Relaxed crystal structures

Cd2Pb3Bi (I41/amd), relaxed in r2SCAN:
{"group": "I4_1/amd", "origin": 2, "cell": {"a": 4.897, "c": 28.851}, "sites": [["Cd", "8e", 0, 0.25, 0.2116], ["Pb", "4a", 0, 0.75, 0.125], ["Pb", "8e", 0, 0.25, 0.0405], ["Bi", "4b", 0, 0.25, 0.375]]}

HgTiS2 (R-3m), relaxed in r2SCAN:
{"group": "R-3m", "cell": {"a": 3.397, "c": 27.662}, "sites": [["Ti", "3a", 0, 0, 0], ["Hg", "3b", 0, 0, 0.5], ["S", "6c", 0, 0, 0.3845]]}

Nb2Au2Hg7Pb5S4 (P3m1), relaxed in r2SCAN:
{"group": "P3m1", "cell": {"a": 3.404, "c": 49.757}, "sites": [["S", "1b", "1/3", "2/3", 0.0311], ["Nb", "1a", 0, 0, 0.0615], ["S", "1b", "1/3", "2/3", 0.0926], ["Pb", "1b", "1/3", "2/3", 0.1561], ["Au", "1c", "2/3", "1/3", 0.2024], ["Pb", "1a", 0, 0, 0.2491], ["Pb", "1b", "1/3", "2/3", 0.3094], ["Hg", "1c", "2/3", "1/3", 0.3693], ["Hg", "1a", 0, 0, 0.4229], ["Hg", "1b", "1/3", "2/3", 0.4778], ["Hg", "1c", "2/3", "1/3", 0.533], ["Hg", "1a", 0, 0, 0.5878], ["Hg", "1b", "1/3", "2/3", 0.6418], ["Hg", "1c", "2/3", "1/3", 0.6941], ["Pb", "1a", 0, 0, 0.7533], ["Au", "1b", "1/3", "2/3", 0.7991], ["Pb", "1c", "2/3", "1/3", 0.8473], ["S", "1c", "2/3", "1/3", 0.9077], ["Nb", "1a", 0, 0, 0.9385], ["S", "1c", "2/3", "1/3", 0.9691]]}

Nb2Ag2Hg7Pb5S4 (P3m1), relaxed in r2SCAN:
{"group": "P3m1", "cell": {"a": 3.435, "c": 46.937}, "sites": [["S", "1b", "1/3", "2/3", 0.0315], ["Nb", "1a", 0, 0, 0.0633], ["S", "1b", "1/3", "2/3", 0.0964], ["Ag", "1a", 0, 0, 0.1371], ["Hg", "1c", "2/3", "1/3", 0.1817], ["Hg", "1b", "1/3", "2/3", 0.2333], ["Hg", "1a", 0, 0, 0.2858], ["Pb", "1c", "2/3", "1/3", 0.3461], ["Pb", "1b", "1/3", "2/3", 0.408], ["Pb", "1a", 0, 0, 0.4706], ["Pb", "1c", "2/3", "1/3", 0.5338], ["Pb", "1b", "1/3", "2/3", 0.5953], ["Hg", "1a", 0, 0, 0.6566], ["Hg", "1b", "1/3", "2/3", 0.71], ["Hg", "1c", "2/3", "1/3", 0.7629], ["Hg", "1b", "1/3", "2/3", 0.8151], ["Ag", "1a", 0, 0, 0.8598], ["S", "1c", "2/3", "1/3", 0.9004], ["Nb", "1a", 0, 0, 0.9335], ["S", "1c", "2/3", "1/3", 0.9652]]}

Nb2Ag2Hg7Pb5S4 (P3m1), relaxed in r2SCAN:
{"group": "P3m1", "cell": {"a": 3.415, "c": 48.046}, "sites": [["S", "1b", "1/3", "2/3", 0.0323], ["Nb", "1a", 0, 0, 0.0634], ["S", "1b", "1/3", "2/3", 0.0954], ["Ag", "1b", "1/3", "2/3", 0.1464], ["Hg", "1c", "2/3", "1/3", 0.1893], ["Hg", "1a", 0, 0, 0.2398], ["Hg", "1b", "1/3", "2/3", 0.2916], ["Pb", "1c", "2/3", "1/3", 0.3513], ["Pb", "1a", 0, 0, 0.4126], ["Pb", "1b", "1/3", "2/3", 0.4743], ["Pb", "1c", "2/3", "1/3", 0.5358], ["Pb", "1a", 0, 0, 0.5973], ["Hg", "1b", "1/3", "2/3", 0.6569], ["Hg", "1c", "2/3", "1/3", 0.7094], ["Hg", "1a", 0, 0, 0.7611], ["Hg", "1b", "1/3", "2/3", 0.8116], ["Ag", "1c", "2/3", "1/3", 0.8545], ["S", "1c", "2/3", "1/3", 0.9054], ["Nb", "1a", 0, 0, 0.9374], ["S", "1c", "2/3", "1/3", 0.9685]]}

Nb2Ag2Hg7Pb5S4 (Pm), relaxed in r2SCAN:
{"group": "Pm", "cell": {"a": 5.929, "b": 3.408, "c": 48.606, "beta": 89.76}, "sites": [["Nb", "1a", 0, 0, 0], ["Nb", "1b", 0.5005, 0.5, -0.0002], ["S", "1a", 0.6686, 0, 0.9692], ["S", "1b", 0.1678, 0.5, 0.9693], ["S", "1a", 0.6657, 0, 0.0315], ["S", "1b", 0.1663, 0.5, 0.0315], ["Ag", "1a", 0.6184, 0, 0.0818], ["Ag", "1b", 0.2161, 0.5, 0.0816], ["Hg", "1a", 0.9877, 0, 0.1198], ["Hg", "1b", 0.5073, 0.5, 0.1275], ["Hg", "1a", 0.3062, 0, 0.1738], ["Hg", "1b", 0.8378, 0.5, 0.1736], ["Hg", "1a", 0.6421, 0, 0.2238], ["Hg", "1b", 0.1482, 0.5, 0.2262], ["Hg", "1a", -0.05, 0, 0.2769], ["Hg", "1b", 0.4615, 0.5, 0.2776], ["Pb", "1a", -0.012, 0, 0.3398], ["Pb", "1b", 0.488, 0.5, 0.3407], ["Pb", "1a", 0.3438, 0, 0.4022], ["Pb", "1b", 0.8445, 0.5, 0.4021], ["Pb", "1a", 0.6736, 0, 0.4636], ["Pb", "1b", 0.1744, 0.5, 0.4631], ["Pb", "1a", 0.0019, 0, 0.5243], ["Pb", "1b", 0.5016, 0.5, 0.5249], ["Pb", "1a", 0.3385, 0, 0.5866], ["Pb", "1b", 0.8388, 0.5, 0.5861], ["Hg", "1a", 0.3358, 0, 0.6499], ["Hg", "1b", 0.8432, 0.5, 0.6486], ["Hg", "1a", 0.9906, 0, 0.7011], ["Hg", "1b", 0.5186, 0.5, 0.701], ["Hg", "1a", 0.6668, 0, 0.7551], ["Hg", "1b", 0.1872, 0.5, 0.7476], ["Ag", "1a", 0.2953, 0, 0.7933], ["Ag", "1b", 0.892, 0.5, 0.7935], ["S", "1a", 0.3387, 0, 0.8436], ["S", "1b", 0.8393, 0.5, 0.8437], ["Nb", "1a", 0.0048, 0, 0.8754], ["Nb", "1b", 0.5045, 0.5, 0.8751], ["S", "1a", 0.3372, 0, 0.9059], ["S", "1b", 0.8361, 0.5, 0.9059]]}

Nb2Au2Hg7Pb5S4 (Pm), relaxed in r2SCAN:
{"group": "Pm", "cell": {"a": 5.961, "b": 3.413, "c": 48.222, "beta": 90.18}, "sites": [["Nb", "1a", 0, 0, 0], ["Nb", "1b", 0.4996, 0.5, -0.0003], ["S", "1a", 0.6668, 0, 0.969], ["S", "1b", 0.1656, 0.5, 0.969], ["S", "1a", 0.6678, 0, 0.0314], ["S", "1b", 0.1675, 0.5, 0.0315], ["Au", "1a", 0.6228, 0, 0.0809], ["Au", "1b", 0.2354, 0.5, 0.0807], ["Hg", "1a", 0.9893, 0, 0.1165], ["Hg", "1b", 0.5133, 0.5, 0.1273], ["Hg", "1a", 0.2554, 0, 0.1709], ["Hg", "1b", 0.8011, 0.5, 0.1746], ["Hg", "1a", 0.5674, 0, 0.2224], ["Hg", "1b", 0.0866, 0.5, 0.2262], ["Hg", "1a", 0.8708, 0, 0.2761], ["Hg", "1b", 0.3917, 0.5, 0.2773], ["Pb", "1a", 0.9187, 0, 0.3394], ["Pb", "1b", 0.4199, 0.5, 0.3405], ["Pb", "1a", 0.2789, 0, 0.4023], ["Pb", "1b", 0.7813, 0.5, 0.4019], ["Pb", "1a", 0.6108, 0, 0.4635], ["Pb", "1b", 0.1124, 0.5, 0.4631], ["Pb", "1a", -0.0575, 0, 0.5243], ["Pb", "1b", 0.4419, 0.5, 0.5249], ["Pb", "1a", 0.2698, 0, 0.5869], ["Pb", "1b", 0.7709, 0.5, 0.5862], ["Hg", "1a", 0.2336, 0, 0.6505], ["Hg", "1b", 0.7513, 0.5, 0.6489], ["Hg", "1a", 0.9192, 0, 0.7033], ["Hg", "1b", 0.4572, 0.5, 0.7001], ["Hg", "1a", 0.6458, 0, 0.7576], ["Hg", "1b", 0.1683, 0.5, 0.7474], ["Au", "1a", 0.2812, 0, 0.7936], ["Au", "1b", 0.891, 0.5, 0.7939], ["S", "1a", 0.3295, 0, 0.8431], ["S", "1b", 0.8298, 0.5, 0.8431], ["Nb", "1a", -0.0027, 0, 0.8748], ["Nb", "1b", 0.497, 0.5, 0.8745], ["S", "1a", 0.3311, 0, 0.9055], ["S", "1b", 0.8299, 0.5, 0.9055]]}

Nb2Ag2Hg7Pb5S4 (P3m1), relaxed in PBEsol:
{"group": "P3m1", "cell": {"a": 3.388, "c": 45.491}, "sites": [["S", "1b", "1/3", "2/3", 0.0305], ["Nb", "1a", 0, 0, 0.0634], ["S", "1b", "1/3", "2/3", 0.0973], ["Ag", "1a", 0, 0, 0.138], ["Hg", "1c", "2/3", "1/3", 0.1835], ["Hg", "1b", "1/3", "2/3", 0.2346], ["Hg", "1a", 0, 0, 0.2863], ["Pb", "1c", "2/3", "1/3", 0.3452], ["Pb", "1b", "1/3", "2/3", 0.4093], ["Pb", "1a", 0, 0, 0.4729], ["Pb", "1c", "2/3", "1/3", 0.5365], ["Pb", "1b", "1/3", "2/3", 0.6006], ["Hg", "1a", 0, 0, 0.6595], ["Hg", "1b", "1/3", "2/3", 0.7115], ["Hg", "1c", "2/3", "1/3", 0.7633], ["Hg", "1b", "1/3", "2/3", 0.8149], ["Ag", "1a", 0, 0, 0.8606], ["S", "1c", "2/3", "1/3", 0.9013], ["Nb", "1a", 0, 0, 0.9352], ["S", "1c", "2/3", "1/3", 0.9681]]}

Nb2Ag2Hg7Pb5S4 (P-3m1), relaxed in r2SCAN:
{"group": "P-3m1", "cell": {"a": 3.371, "c": 48.901}, "sites": [["Pb", "1a", 0, 0, 0], ["S", "2c", 0, 0, 0.0599], ["Nb", "2d", "1/3", "2/3", 0.0916], ["S", "2c", 0, 0, 0.1231], ["Pb", "2c", 0, 0, 0.1812], ["Pb", "2d", "2/3", "1/3", 0.2469], ["Hg", "2d", "2/3", "1/3", 0.3082], ["Hg", "2c", 0, 0, 0.3597], ["Ag", "2d", "1/3", "2/3", 0.4041], ["Hg", "2d", "2/3", "1/3", 0.4488], ["Hg", "1b", 0, 0, 0.5]]}

Nb2Ag2Hg7Pb5S4 (Pm), relaxed in r2SCAN:
{"group": "Pm", "cell": {"a": 5.836, "b": 3.369, "c": 50.17, "beta": 87.2}, "sites": [["Pb", "1a", 0, 0, 0], ["Pb", "1b", 0.5003, 0.5, 0.0001], ["S", "1a", -0.0283, 0, 0.0583], ["S", "1b", 0.472, 0.5, 0.0583], ["Nb", "1a", 0.2919, 0, 0.0892], ["Nb", "1b", 0.7924, 0.5, 0.0892], ["S", "1a", -0.0542, 0, 0.12], ["S", "1b", 0.4458, 0.5, 0.1198], ["Pb", "1a", -0.0876, 0, 0.1775], ["Pb", "1b", 0.4107, 0.5, 0.1766], ["Pb", "1a", 0.5221, 0, 0.2384], ["Pb", "1b", 0.017, 0.5, 0.2425], ["Hg", "1a", 0.4757, 0, 0.2987], ["Hg", "1b", -0.0273, 0.5, 0.3035], ["Hg", "1a", -0.1415, 0, 0.3564], ["Hg", "1b", 0.3805, 0.5, 0.3514], ["Hg", "1a", 0.2284, 0, 0.4008], ["Hg", "1b", 0.7265, 0.5, 0.4096], ["Ag", "1a", -0.0341, 0, 0.4505], ["Ag", "1a", 0.465, 0, 0.4498], ["Ag", "1b", 0.201, 0.5, 0.4858], ["Ag", "1b", 0.7007, 0.5, 0.4862], ["Hg", "1a", 0.4356, 0, 0.5261], ["Hg", "1b", -0.0662, 0.5, 0.5351], ["Hg", "1a", 0.4069, 0, 0.5851], ["Hg", "1b", 0.9045, 0.5, 0.5923], ["Hg", "1a", 1.0663, 0, 0.6413], ["Hg", "1b", 0.5449, 0.5, 0.6396], ["Hg", "1a", 0.9838, 0, 0.6995], ["Hg", "1b", 0.4906, 0.5, 0.6986], ["Pb", "1a", 0.9251, 0, 0.7597], ["Pb", "1b", 0.4264, 0.5, 0.7591], ["Pb", "1a", 0.1416, 0, 0.8234], ["Pb", "1b", 0.6415, 0.5, 0.8232], ["S", "1a", 0.0541, 0, 0.8802], ["S", "1b", 0.5542, 0.5, 0.8802], ["Nb", "1a", 0.708, 0, 0.9109], ["Nb", "1b", 0.2082, 0.5, 0.9109], ["S", "1a", 0.0284, 0, 0.9418], ["S", "1b", 0.5285, 0.5, 0.9418]]}
